Relaxed surfaces of Gd2MoO6 (I41/acd)

Miller indices refer to the conventional cell with roughly a = 5.6 Å, c = 31.2 Å. A slab's termination, or an adsorbate's site, needn't be the most stable one. Unless it was free, the lattice is the bulk crystal's, which may come from another functional.

A (116) slab with H added as an adsorbate (Gd24HMo12O72, net moment 1 μB), relaxed in r2SCAN+U with the first 34 atoms held:
109
Lattice="7.8442 0 0 0 19.5639 0 0 0 25.2117" pbc="T T F"
O 4.807 3.208 6.636
O 6.954 12.981 6.634
O 6.872 7.945 7.501
O 2.912 8.023 7.493
O 4.887 17.728 7.501
O 1.002 17.806 7.491
O 7.564 1.478 7.621
O 0.986 4.178 7.618
O 4.195 11.26 7.619
O 2.929 13.96 7.617
O 2.429 1.561 7.66
O 1.485 11.341 7.662
Gd 4.917 8.843 8.145
Gd 6.842 18.627 8.146
Mo 1.025 2.472 8.222
Mo 4.838 2.643 8.241
Gd 0.945 8.93 8.167
Mo 2.89 12.253 8.221
Mo 6.922 12.423 8.242
Gd 2.969 18.713 8.166
O 4.936 0.833 8.306
O 6.823 10.613 8.313
Gd 2.854 5.909 8.408
Gd 6.947 5.872 8.371
Gd 1.061 15.692 8.406
Gd 4.812 15.656 8.369
O 6.276 3.506 8.934
O 4.886 6.663 8.936
O 5.485 13.29 8.933
O 6.873 16.445 8.933
O 3.492 3.573 9.052
O 0.985 6.849 9.072
O 0.424 13.355 9.05
O 2.93 16.632 9.071
O 1.055 0.014 9.624
O 2.893 9.81 9.671
O 0.956 2.618 10.036
O 2.937 12.428 10.034
O 5.481 8.964 10.533
O 6.434 18.752 10.531
O 6.884 5.673 10.57
O 0.397 9.112 10.634
O 4.875 15.502 10.582
O 3.643 18.806 10.599
O 2.888 5.701 10.666
O 1.035 15.542 10.664
O 6.821 11.647 10.791
O 4.878 1.944 10.856
Gd 6.804 3.458 11.309
Gd 4.91 6.593 11.266
Mo 6.803 9.947 11.287
Gd 4.892 13.323 11.315
Gd 6.851 16.412 11.254
Gd 2.997 16.499 11.344
Mo 0.87 0.164 11.359
Mo 5.032 0.171 11.38
Gd 2.934 3.505 11.386
Gd 0.936 6.579 11.376
Mo 2.893 9.983 11.424
Gd 1.029 13.402 11.411
O 2.88 8.28 11.934
O 0.99 18.057 11.922
O 2.186 1.106 12.136
O 7.298 1.067 12.094
O 0.909 4.37 12.145
O 4.918 4.483 12.08
O 4.345 10.811 12.079
O 6.839 14.225 12.054
O 3.005 14.258 12.135
O 1.583 10.964 12.177
O 6.853 7.495 12.68
O 4.953 17.438 12.7
O 6.837 10.107 13.045
O 4.849 0.561 13.195
O 4.935 13.081 13.632
O 6.735 3.282 13.715
O 1.54 6.563 13.734
O 4.331 6.631 13.696
O 2.407 16.437 13.735
O 7.446 16.383 13.702
O 3 3.4 13.797
O 0.987 13.279 13.772
Gd 0.862 4.223 14.302
Gd 4.937 4.374 14.26
Gd 6.802 14.029 14.288
Gd 3.051 14.06 14.317
Gd 2.827 1.18 14.443
O 2.965 9.305 14.401
O 0.946 19.092 14.392
Gd 6.897 1.136 14.457
Mo 2.924 7.503 14.457
Mo 6.893 7.683 14.487
Gd 4.907 11.003 14.529
Gd 1.023 11.098 14.548
Mo 0.976 17.27 14.464
Mo 4.881 17.507 14.509
O 0.425 8.631 15.046
O 0.934 2.14 15.134
O 6.867 5.972 15.092
O 5.552 8.629 15.096
O 4.886 15.786 15.057
O 6.251 18.407 15.145
O 3.527 18.455 15.12
O 6.869 11.914 15.212
O 2.979 11.981 15.193
O 4.887 2.093 15.564
O 2.969 6.936 16.064
O 0.974 16.703 16.07
H 4.88 2.082 16.528

A (116) slab with H added as an adsorbate (Gd24HMo12O72, net moment 1 μB), relaxed in r2SCAN+U with the first 34 atoms held:
109
Lattice="7.8442 0 0 0 19.5639 0 0 0 25.2117" pbc="T T F"
O 4.807 3.208 6.636
O 6.954 12.981 6.634
O 6.872 7.945 7.501
O 2.912 8.023 7.493
O 4.887 17.728 7.501
O 1.002 17.806 7.491
O 7.564 1.478 7.621
O 0.986 4.178 7.618
O 4.195 11.26 7.619
O 2.929 13.96 7.617
O 2.429 1.561 7.66
O 1.485 11.341 7.662
Gd 4.917 8.843 8.145
Gd 6.842 18.627 8.146
Mo 1.025 2.472 8.222
Mo 4.838 2.643 8.241
Gd 0.945 8.93 8.167
Mo 2.89 12.253 8.221
Mo 6.922 12.423 8.242
Gd 2.969 18.713 8.166
O 4.936 0.833 8.306
O 6.823 10.613 8.313
Gd 2.854 5.909 8.408
Gd 6.947 5.872 8.371
Gd 1.061 15.692 8.406
Gd 4.812 15.656 8.369
O 6.276 3.506 8.934
O 4.886 6.663 8.936
O 5.485 13.29 8.933
O 6.873 16.445 8.933
O 3.492 3.573 9.052
O 0.985 6.849 9.072
O 0.424 13.355 9.05
O 2.93 16.632 9.071
O 2.977 9.696 9.608
O 1.035 0.03 9.667
O 0.985 2.644 10.036
O 2.915 12.388 10.044
O 5.603 8.942 10.499
O 6.289 18.742 10.538
O 6.905 5.715 10.577
O 4.85 15.453 10.569
O 3.532 18.883 10.639
O 2.9 5.715 10.652
O 0.491 9.208 10.677
O 1.011 15.509 10.667
O 4.939 1.861 10.793
O 6.86 11.669 10.772
Mo 4.972 0.162 11.292
Gd 6.892 3.562 11.313
Gd 4.895 6.612 11.284
Mo 6.831 9.975 11.282
Gd 4.846 13.234 11.333
Gd 6.82 16.321 11.278
Mo 1.018 0.211 11.421
Gd 2.91 3.588 11.416
Gd 1 6.682 11.387
Mo 2.861 10.017 11.366
Gd 1.007 13.329 11.434
Gd 2.959 16.433 11.366
O 2.927 8.234 11.934
O 1.015 18.076 11.935
O 4.441 10.849 12.04
O 7.416 1.051 12.068
O 4.935 4.435 12.05
O 0.947 4.481 12.143
O 6.803 14.149 12.079
O 2.967 14.263 12.147
O 2.342 1.172 12.18
O 1.635 11.1 12.285
O 6.883 7.521 12.69
O 4.914 17.267 12.68
O 4.952 0.316 13.051
O 6.887 10.135 13.057
O 6.86 3.319 13.637
O 7.414 16.337 13.646
O 4.375 6.588 13.678
O 4.819 13.092 13.696
O 2.958 3.488 13.778
O 1.571 6.654 13.788
O 2.356 16.448 13.77
O 0.997 13.299 13.875
Gd 0.899 4.297 14.333
Gd 4.986 4.259 14.288
Gd 4.93 10.918 14.346
Gd 6.752 14.023 14.305
Gd 2.999 14.199 14.31
Mo 3.015 7.565 14.408
O 2.923 9.395 14.399
O 1.017 19.108 14.405
Gd 6.896 1.248 14.535
Mo 6.842 7.678 14.49
Gd 0.907 11.024 14.467
Mo 0.895 17.305 14.456
Mo 4.974 17.463 14.484
Gd 2.926 1.324 14.556
O 5.437 8.617 15.017
O 6.399 18.354 15.037
O 6.867 5.978 15.107
O 0.293 8.688 15.111
O 6.81 11.867 15.144
O 4.917 15.757 15.103
O 3.673 18.452 15.086
O 4.932 2.134 15.216
O 0.97 2.217 15.21
O 2.948 12.021 15.495
O 3.047 7.048 16.028
O 0.893 16.729 16.058
H 2.994 11.92 16.451

A (116) slab with H added as an adsorbate (Gd24HMo12O72, net moment 1 μB), relaxed in r2SCAN+U with the first 34 atoms held:
109
Lattice="7.8442 0 0 0 19.5639 0 0 0 25.2117" pbc="T T F"
O 4.807 3.208 6.636
O 6.954 12.981 6.634
O 6.872 7.945 7.501
O 2.912 8.023 7.493
O 4.887 17.728 7.501
O 1.002 17.806 7.491
O 7.564 1.478 7.621
O 0.986 4.178 7.618
O 4.195 11.26 7.619
O 2.929 13.96 7.617
O 2.429 1.561 7.66
O 1.485 11.341 7.662
Gd 4.917 8.843 8.145
Gd 6.842 18.627 8.146
Mo 1.025 2.472 8.222
Mo 4.838 2.643 8.241
Gd 0.945 8.93 8.167
Mo 2.89 12.253 8.221
Mo 6.922 12.423 8.242
Gd 2.969 18.713 8.166
O 4.936 0.833 8.306
O 6.823 10.613 8.313
Gd 2.854 5.909 8.408
Gd 6.947 5.872 8.371
Gd 1.061 15.692 8.406
Gd 4.812 15.656 8.369
O 6.276 3.506 8.934
O 4.886 6.663 8.936
O 5.485 13.29 8.933
O 6.873 16.445 8.933
O 3.492 3.573 9.052
O 0.985 6.849 9.072
O 0.424 13.355 9.05
O 2.93 16.632 9.071
O 1.023 0.008 9.653
O 2.886 9.742 9.7
O 0.979 2.615 10.033
O 2.937 12.385 10.036
O 6.294 18.737 10.531
O 6.896 5.695 10.587
O 5.476 8.991 10.566
O 4.87 15.479 10.562
O 3.534 18.865 10.626
O 2.874 5.754 10.677
O 0.385 9.114 10.69
O 1.028 15.525 10.657
O 4.928 1.836 10.775
O 6.839 11.664 10.782
Mo 4.965 0.145 11.292
Gd 6.863 3.491 11.313
Gd 4.908 6.523 11.284
Mo 6.795 9.97 11.313
Gd 4.902 13.308 11.316
Gd 6.844 16.377 11.275
Mo 1 0.193 11.407
Gd 2.874 3.559 11.407
Mo 2.911 10.053 11.442
Gd 1.012 13.386 11.417
Gd 2.981 16.43 11.37
Gd 0.954 6.622 11.471
O 1.023 18.061 11.93
O 4.908 4.364 12
O 6.839 14.237 12.048
O 7.397 1.023 12.066
O 0.903 4.423 12.11
O 4.367 10.891 12.091
O 3.002 14.234 12.12
O 2.324 1.146 12.157
O 2.906 8.446 12.151
O 1.593 11.035 12.194
O 6.736 7.487 12.721
O 4.917 17.279 12.677
O 4.922 0.311 13.045
O 6.844 10.169 13.073
O 6.825 3.266 13.625
O 4.961 13.142 13.633
O 2.894 3.414 13.735
O 4.4 6.46 13.666
O 2.401 16.401 13.733
O 7.444 16.413 13.664
O 1.575 6.51 13.754
O 0.977 13.366 13.793
Gd 4.924 4.157 14.283
Gd 0.878 4.28 14.313
Gd 3.063 14.075 14.313
Gd 6.789 14.141 14.308
Mo 6.141 7.462 14.407
O 0.961 19.091 14.408
Gd 5 11.08 14.542
Gd 0.959 11.215 14.549
Mo 0.982 17.285 14.453
Mo 4.877 17.471 14.49
Gd 6.864 1.213 14.559
Gd 2.862 1.279 14.576
Mo 2.987 7.38 14.71
O 4.617 8.658 14.725
O 1.804 9.012 14.913
H 0.897 8.642 15.036
O 6.541 5.841 15.079
O 3 11.927 15.101
O 4.895 15.76 15.096
O 3.527 18.428 15.075
O 6.24 18.39 15.089
O 4.875 2.068 15.227
O 0.929 2.19 15.232
O 7.121 8.553 15.334
O 6.853 12.039 15.272
O 0.942 16.698 16.051
O 3.038 6.51 16.161

A (116) slab with H added as an adsorbate (Gd24HMo12O72, net moment 1 μB), relaxed in r2SCAN+U with the first 34 atoms held:
109
Lattice="7.8442 0 0 0 19.5639 0 0 0 25.2117" pbc="T T F"
O 4.807 3.208 6.636
O 6.954 12.981 6.634
O 6.872 7.945 7.501
O 2.912 8.023 7.493
O 4.887 17.728 7.501
O 1.002 17.806 7.491
O 7.564 1.478 7.621
O 0.986 4.178 7.618
O 4.195 11.26 7.619
O 2.929 13.96 7.617
O 2.429 1.561 7.66
O 1.485 11.341 7.662
Gd 4.917 8.843 8.145
Gd 6.842 18.627 8.146
Mo 1.025 2.472 8.222
Mo 4.838 2.643 8.241
Gd 0.945 8.93 8.167
Mo 2.89 12.253 8.221
Mo 6.922 12.423 8.242
Gd 2.969 18.713 8.166
O 4.936 0.833 8.306
O 6.823 10.613 8.313
Gd 2.854 5.909 8.408
Gd 6.947 5.872 8.371
Gd 1.061 15.692 8.406
Gd 4.812 15.656 8.369
O 6.276 3.506 8.934
O 4.886 6.663 8.936
O 5.485 13.29 8.933
O 6.873 16.445 8.933
O 3.492 3.573 9.052
O 0.985 6.849 9.072
O 0.424 13.355 9.05
O 2.93 16.632 9.071
O 1.017 0.024 9.657
O 2.893 9.746 9.7
O 0.982 2.639 10.034
O 2.935 12.386 10.034
O 6.275 18.732 10.528
O 6.903 5.68 10.568
O 5.48 8.999 10.555
O 4.87 15.471 10.564
O 3.515 18.879 10.628
O 2.871 5.761 10.68
O 0.407 9.102 10.678
O 1.024 15.514 10.658
O 4.935 1.844 10.777
O 6.846 11.632 10.786
Mo 4.956 0.15 11.286
Gd 6.867 3.495 11.314
Gd 4.931 6.55 11.282
Mo 6.812 9.941 11.333
Gd 4.899 13.295 11.32
Gd 6.843 16.366 11.282
Mo 1.015 0.192 11.412
Gd 2.872 3.589 11.416
Gd 0.925 6.649 11.422
Mo 2.916 10.03 11.445
Gd 1.003 13.364 11.418
Gd 2.977 16.409 11.371
O 1.034 18.055 11.921
O 4.915 4.38 12.016
O 7.406 1.016 12.058
O 0.897 4.462 12.145
O 2.949 8.397 12.124
O 4.353 10.882 12.097
O 2.99 14.214 12.116
O 6.835 14.234 12.054
O 2.328 1.165 12.166
O 1.592 10.996 12.195
O 6.768 7.544 12.628
O 4.917 17.267 12.684
O 4.923 0.31 13.041
O 6.841 10.206 13.083
O 6.821 3.247 13.623
O 4.948 13.133 13.636
O 4.45 6.509 13.662
O 2.41 16.382 13.721
O 7.463 16.411 13.699
O 2.897 3.443 13.757
O 1.688 6.557 13.79
O 0.955 13.31 13.785
Gd 0.855 4.248 14.339
Gd 4.937 4.165 14.289
Gd 3.04 14.052 14.316
Gd 6.783 14.11 14.314
Mo 6.24 7.422 14.396
O 0.906 19.098 14.387
Gd 6.85 1.186 14.546
Mo 1.007 17.29 14.456
Mo 4.824 17.46 14.492
Gd 2.862 1.281 14.565
Mo 3.018 7.514 14.595
Gd 4.971 11.069 14.569
Gd 0.941 11.161 14.57
O 4.825 8.663 14.781
O 2.225 9.12 14.758
O 3.449 18.426 15.041
O 6.644 5.824 15.121
H 0.585 8.448 15.141
O 2.976 11.947 15.135
O 4.861 15.757 15.107
O 6.168 18.388 15.109
O 4.87 2.074 15.218
O 0.923 2.188 15.225
O 7.487 8.623 15.306
O 6.831 12.026 15.289
O 3.067 6.761 16.12
O 0.978 16.733 16.064

A (116) slab with H added as an adsorbate (Gd24HMo12O72, net moment 1 μB), relaxed in r2SCAN+U with the first 34 atoms held:
109
Lattice="7.8442 0 0 0 19.5639 0 0 0 25.2117" pbc="T T F"
O 4.807 3.208 6.636
O 6.954 12.981 6.634
O 6.872 7.945 7.501
O 2.912 8.023 7.493
O 4.887 17.728 7.501
O 1.002 17.806 7.491
O 7.564 1.478 7.621
O 0.986 4.178 7.618
O 4.195 11.26 7.619
O 2.929 13.96 7.617
O 2.429 1.561 7.66
O 1.485 11.341 7.662
Gd 4.917 8.843 8.145
Gd 6.842 18.627 8.146
Mo 1.025 2.472 8.222
Mo 4.838 2.643 8.241
Gd 0.945 8.93 8.167
Mo 2.89 12.253 8.221
Mo 6.922 12.423 8.242
Gd 2.969 18.713 8.166
O 4.936 0.833 8.306
O 6.823 10.613 8.313
Gd 2.854 5.909 8.408
Gd 6.947 5.872 8.371
Gd 1.061 15.692 8.406
Gd 4.812 15.656 8.369
O 6.276 3.506 8.934
O 4.886 6.663 8.936
O 5.485 13.29 8.933
O 6.873 16.445 8.933
O 3.492 3.573 9.052
O 0.985 6.849 9.072
O 0.424 13.355 9.05
O 2.93 16.632 9.071
O 1.023 0.018 9.649
O 2.908 9.748 9.696
O 0.986 2.634 10.035
O 2.934 12.387 10.035
O 6.259 18.729 10.519
O 6.899 5.695 10.57
O 5.502 8.985 10.567
O 4.86 15.475 10.562
O 3.501 18.887 10.635
O 2.885 5.752 10.67
O 0.415 9.102 10.682
O 1.019 15.519 10.657
O 4.936 1.849 10.782
O 6.85 11.644 10.801
Mo 4.953 0.152 11.287
Gd 6.875 3.493 11.309
Gd 4.909 6.531 11.268
Mo 6.823 9.951 11.328
Gd 4.886 13.305 11.322
Gd 6.834 16.367 11.275
Mo 1.038 0.193 11.405
Gd 2.884 3.568 11.442
Gd 0.957 6.63 11.417
Mo 2.923 10.031 11.441
Gd 1.001 13.376 11.42
Gd 2.969 16.424 11.376
O 1.033 18.059 11.924
O 7.422 0.998 12.043
O 4.922 4.4 12.017
O 6.825 14.224 12.042
O 0.907 4.463 12.132
O 2.979 8.391 12.104
O 4.363 10.882 12.092
O 2.982 14.236 12.124
O 2.342 1.175 12.174
O 1.597 10.998 12.187
O 6.824 7.483 12.655
O 4.903 17.272 12.679
O 4.941 0.309 13.04
O 6.854 10.132 13.09
O 6.837 3.201 13.584
O 4.929 13.139 13.631
O 7.434 16.391 13.649
O 2.913 3.445 13.767
O 4.451 6.479 13.798
O 1.739 6.562 13.759
O 0.952 13.324 13.783
O 2.385 16.413 13.751
Gd 4.987 4.155 14.303
Gd 0.83 4.272 14.341
Mo 6.18 7.405 14.306
Gd 3.033 14.072 14.324
Gd 6.768 14.111 14.305
O 0.975 19.091 14.406
Mo 0.953 17.283 14.454
Mo 4.887 17.463 14.491
Gd 6.875 1.181 14.557
Gd 2.876 1.302 14.58
Mo 2.959 7.606 14.626
Gd 4.939 11.073 14.569
Gd 0.935 11.175 14.565
O 4.755 8.686 14.735
O 2.157 9.192 14.697
O 6.718 5.732 15.018
O 4.887 15.756 15.101
O 3.563 18.445 15.083
O 6.277 18.364 15.074
O 4.901 2.061 15.237
O 0.927 2.199 15.237
O 2.965 11.972 15.152
O 6.813 12.015 15.271
O 7.3 8.464 15.502
H 0.112 7.948 15.989
O 0.909 16.699 16.054
O 2.913 6.942 16.191

A (116) slab with H added as an adsorbate (Gd24HMo12O72, net moment 1 μB), relaxed in r2SCAN+U with the first 34 atoms held:
109
Lattice="7.8442 0 0 0 19.5639 0 0 0 25.2117" pbc="T T F"
O 4.807 3.208 6.636
O 6.954 12.981 6.634
O 6.872 7.945 7.501
O 2.912 8.023 7.493
O 4.887 17.728 7.501
O 1.002 17.806 7.491
O 7.564 1.478 7.621
O 0.986 4.178 7.618
O 4.195 11.26 7.619
O 2.929 13.96 7.617
O 2.429 1.561 7.66
O 1.485 11.341 7.662
Gd 4.917 8.843 8.145
Gd 6.842 18.627 8.146
Mo 1.025 2.472 8.222
Mo 4.838 2.643 8.241
Gd 0.945 8.93 8.167
Mo 2.89 12.253 8.221
Mo 6.922 12.423 8.242
Gd 2.969 18.713 8.166
O 4.936 0.833 8.306
O 6.823 10.613 8.313
Gd 2.854 5.909 8.408
Gd 6.947 5.872 8.371
Gd 1.061 15.692 8.406
Gd 4.812 15.656 8.369
O 6.276 3.506 8.934
O 4.886 6.663 8.936
O 5.485 13.29 8.933
O 6.873 16.445 8.933
O 3.492 3.573 9.052
O 0.985 6.849 9.072
O 0.424 13.355 9.05
O 2.93 16.632 9.071
O 2.924 9.836 9.618
O 1.024 0.026 9.668
O 0.986 2.642 10.035
O 2.92 12.437 10.033
O 5.482 8.945 10.498
O 6.272 18.748 10.538
O 6.904 5.703 10.571
O 4.858 15.452 10.569
O 3.511 18.893 10.638
O 2.9 5.749 10.663
O 0.579 9.162 10.664
O 1.003 15.506 10.667
O 4.943 1.861 10.79
O 6.843 11.696 10.794
Mo 4.955 0.164 11.294
Gd 6.886 3.535 11.317
Gd 4.933 6.618 11.262
Mo 6.846 9.914 11.266
Gd 4.893 13.236 11.303
Gd 6.823 16.347 11.281
Mo 1.034 0.21 11.422
Gd 2.91 3.608 11.418
Gd 0.955 6.676 11.366
Mo 2.837 9.98 11.369
Gd 0.959 13.319 11.403
Gd 2.961 16.405 11.365
O 2.905 8.297 11.924
O 1.026 18.077 11.942
O 4.94 4.439 12.048
O 4.292 10.814 12.045
O 7.432 1.039 12.078
O 0.936 4.478 12.137
O 2.968 14.228 12.132
O 6.798 14.209 12.096
O 2.35 1.185 12.18
O 1.591 11.028 12.202
O 6.873 7.552 12.66
O 4.901 17.287 12.673
O 4.944 0.331 13.051
O 6.838 10.16 13.129
O 6.849 3.311 13.633
O 4.328 6.614 13.653
O 4.847 13.052 13.677
O 7.421 16.369 13.675
O 2.951 3.505 13.776
O 1.543 6.676 13.77
O 0.967 13.251 13.837
O 2.372 16.407 13.755
Gd 0.887 4.296 14.326
Gd 4.982 4.267 14.287
Gd 6.745 14.029 14.308
Gd 2.999 14.147 14.279
O 2.929 9.359 14.409
Gd 4.985 10.907 14.392
O 0.98 19.089 14.42
Gd 6.882 1.239 14.537
Mo 2.985 7.539 14.459
Mo 6.854 7.709 14.472
Gd 0.821 11.005 14.45
Mo 0.933 17.287 14.464
Mo 4.91 17.468 14.482
Gd 2.92 1.33 14.558
O 6.862 5.994 15.05
O 5.443 8.587 15.067
O 0.317 8.677 15.137
O 4.885 15.746 15.076
O 3.59 18.45 15.078
O 6.298 18.376 15.063
O 4.92 2.145 15.214
O 0.961 2.215 15.2
O 6.803 11.891 15.241
O 2.932 11.997 15.465
O 3.021 6.975 16.065
O 0.914 16.711 16.068
H 2.945 11.894 16.422

A (116) slab with H added as an adsorbate (Gd24HMo12O72, net moment 1 μB), relaxed in r2SCAN+U with the first 34 atoms held:
109
Lattice="7.8442 0 0 0 19.5639 0 0 0 25.2117" pbc="T T F"
O 4.807 3.208 6.636
O 6.954 12.981 6.634
O 6.872 7.945 7.501
O 2.912 8.023 7.493
O 4.887 17.728 7.501
O 1.002 17.806 7.491
O 7.564 1.478 7.621
O 0.986 4.178 7.618
O 4.195 11.26 7.619
O 2.929 13.96 7.617
O 2.429 1.561 7.66
O 1.485 11.341 7.662
Gd 4.917 8.843 8.145
Gd 6.842 18.627 8.146
Mo 1.025 2.472 8.222
Mo 4.838 2.643 8.241
Gd 0.945 8.93 8.167
Mo 2.89 12.253 8.221
Mo 6.922 12.423 8.242
Gd 2.969 18.713 8.166
O 4.936 0.833 8.306
O 6.823 10.613 8.313
Gd 2.854 5.909 8.408
Gd 6.947 5.872 8.371
Gd 1.061 15.692 8.406
Gd 4.812 15.656 8.369
O 6.276 3.506 8.934
O 4.886 6.663 8.936
O 5.485 13.29 8.933
O 6.873 16.445 8.933
O 3.492 3.573 9.052
O 0.985 6.849 9.072
O 0.424 13.355 9.05
O 2.93 16.632 9.071
O 2.929 9.818 9.639
O 1.025 0.025 9.668
O 0.985 2.641 10.036
O 2.933 12.424 10.036
O 5.532 8.874 10.467
O 6.274 18.749 10.54
O 6.9 5.706 10.577
O 0.461 9.087 10.599
O 4.867 15.46 10.568
O 3.512 18.89 10.638
O 2.895 5.757 10.666
O 1.009 15.506 10.667
O 4.945 1.863 10.79
O 6.873 11.745 10.84
Mo 4.955 0.165 11.292
Gd 6.885 3.541 11.318
Gd 4.929 6.623 11.263
Mo 6.799 9.958 11.269
Gd 4.908 13.254 11.298
Gd 6.832 16.356 11.284
Mo 1.036 0.209 11.421
Gd 2.903 3.618 11.417
Gd 0.942 6.708 11.354
Mo 2.904 9.983 11.384
Gd 0.967 13.322 11.397
Gd 2.966 16.408 11.365
O 2.921 8.297 11.926
O 1.031 18.075 11.943
O 4.394 10.786 12.014
O 7.436 1.036 12.081
O 4.937 4.438 12.055
O 0.932 4.479 12.141
O 2.982 14.229 12.13
O 6.807 14.222 12.102
O 2.352 1.184 12.18
O 1.637 10.998 12.18
O 6.858 7.567 12.7
O 4.911 17.282 12.678
O 4.942 0.329 13.05
O 6.879 10.239 13.125
O 6.847 3.305 13.635
O 4.318 6.617 13.686
O 4.865 13.039 13.673
O 7.435 16.366 13.686
O 2.95 3.5 13.779
O 1.529 6.684 13.771
O 0.979 13.236 13.82
O 2.385 16.398 13.751
Gd 0.886 4.288 14.322
Gd 4.98 4.259 14.289
Gd 6.761 14.029 14.309
Gd 3.016 14.14 14.276
O 2.957 9.376 14.392
Gd 5.025 10.908 14.413
O 0.98 19.082 14.423
Gd 6.88 1.232 14.536
Mo 2.97 7.551 14.462
Mo 6.884 7.69 14.504
Gd 0.843 11.001 14.454
Mo 0.952 17.28 14.468
Mo 4.908 17.458 14.487
Gd 2.921 1.325 14.556
O 6.88 5.979 15.086
O 5.492 8.595 15.095
O 0.352 8.684 15.134
O 4.89 15.733 15.077
O 3.582 18.437 15.077
O 6.289 18.372 15.071
O 4.918 2.138 15.215
O 0.96 2.205 15.197
O 6.827 11.897 15.262
O 2.952 12.011 15.476
O 2.993 7.018 16.078
O 0.936 16.703 16.072
H 2.969 11.91 16.433

A (116) slab with H added as an adsorbate (Gd24HMo12O72, net moment 1 μB), relaxed in r2SCAN+U with the first 34 atoms held:
109
Lattice="7.8442 0 0 0 19.5639 0 0 0 25.2117" pbc="T T F"
O 4.807 3.208 6.636
O 6.954 12.981 6.634
O 6.872 7.945 7.501
O 2.912 8.023 7.493
O 4.887 17.728 7.501
O 1.002 17.806 7.491
O 7.564 1.478 7.621
O 0.986 4.178 7.618
O 4.195 11.26 7.619
O 2.929 13.96 7.617
O 2.429 1.561 7.66
O 1.485 11.341 7.662
Gd 4.917 8.843 8.145
Gd 6.842 18.627 8.146
Mo 1.025 2.472 8.222
Mo 4.838 2.643 8.241
Gd 0.945 8.93 8.167
Mo 2.89 12.253 8.221
Mo 6.922 12.423 8.242
Gd 2.969 18.713 8.166
O 4.936 0.833 8.306
O 6.823 10.613 8.313
Gd 2.854 5.909 8.408
Gd 6.947 5.872 8.371
Gd 1.061 15.692 8.406
Gd 4.812 15.656 8.369
O 6.276 3.506 8.934
O 4.886 6.663 8.936
O 5.485 13.29 8.933
O 6.873 16.445 8.933
O 3.492 3.573 9.052
O 0.985 6.849 9.072
O 0.424 13.355 9.05
O 2.93 16.632 9.071
O 0.943 19.454 9.599
O 2.892 9.803 9.665
O 1.004 2.59 10.042
O 2.932 12.419 10.035
O 5.486 8.962 10.536
O 6.914 5.665 10.57
O 0.402 9.109 10.636
O 1.018 15.495 10.647
O 4.859 15.505 10.581
O 6.147 18.753 10.558
O 2.898 5.724 10.669
O 3.408 18.977 10.706
O 4.911 1.874 10.784
O 6.818 11.644 10.792
Mo 4.9 0.196 11.349
Gd 6.9 3.437 11.338
Gd 4.94 6.563 11.257
Mo 6.803 9.945 11.29
Gd 4.873 13.34 11.31
Gd 6.869 16.4 11.28
Mo 1.093 0.211 11.354
Gd 2.917 3.539 11.436
Gd 0.952 6.617 11.379
Mo 2.884 9.99 11.418
Gd 1.005 13.369 11.414
Gd 2.92 16.463 11.379
O 2.885 8.295 11.944
O 0.986 17.992 11.93
O 6.826 14.216 12.045
O 7.415 1.087 12.081
O 4.95 4.418 12.053
O 4.331 10.813 12.079
O 2.972 14.257 12.138
O 0.94 4.42 12.169
O 1.567 10.963 12.179
O 2.337 1.297 12.262
O 6.868 7.496 12.674
O 4.876 17.38 12.688
O 6.821 10.103 13.049
O 4.91 0.45 13.117
O 4.357 6.598 13.627
O 4.907 13.089 13.629
O 6.8 3.301 13.697
O 7.403 16.346 13.661
O 1.561 6.629 13.778
O 0.963 13.271 13.779
O 2.376 16.42 13.781
O 3.013 3.501 13.87
Gd 0.891 4.27 14.347
Gd 4.991 4.383 14.256
Gd 6.776 14.033 14.287
Gd 3.025 14.062 14.325
Gd 7.016 1.125 14.371
O 2.902 9.303 14.429
Mo 0.922 17.308 14.387
O 1.033 19.141 14.362
Gd 2.83 1.233 14.482
Mo 2.996 7.504 14.456
Mo 6.832 7.695 14.481
Gd 4.873 11.014 14.531
Mo 4.93 17.491 14.494
Gd 0.991 11.1 14.558
O 5.428 8.6 15.04
O 6.353 18.4 15.026
O 6.849 5.983 15.093
O 0.297 8.674 15.097
O 4.909 15.779 15.078
O 3.632 18.48 15.132
O 0.965 2.182 15.179
O 6.833 11.912 15.215
O 2.953 11.986 15.202
O 4.957 2.076 15.477
O 0.885 16.796 16.009
O 3.059 6.906 16.052
H 4.984 2.033 16.438
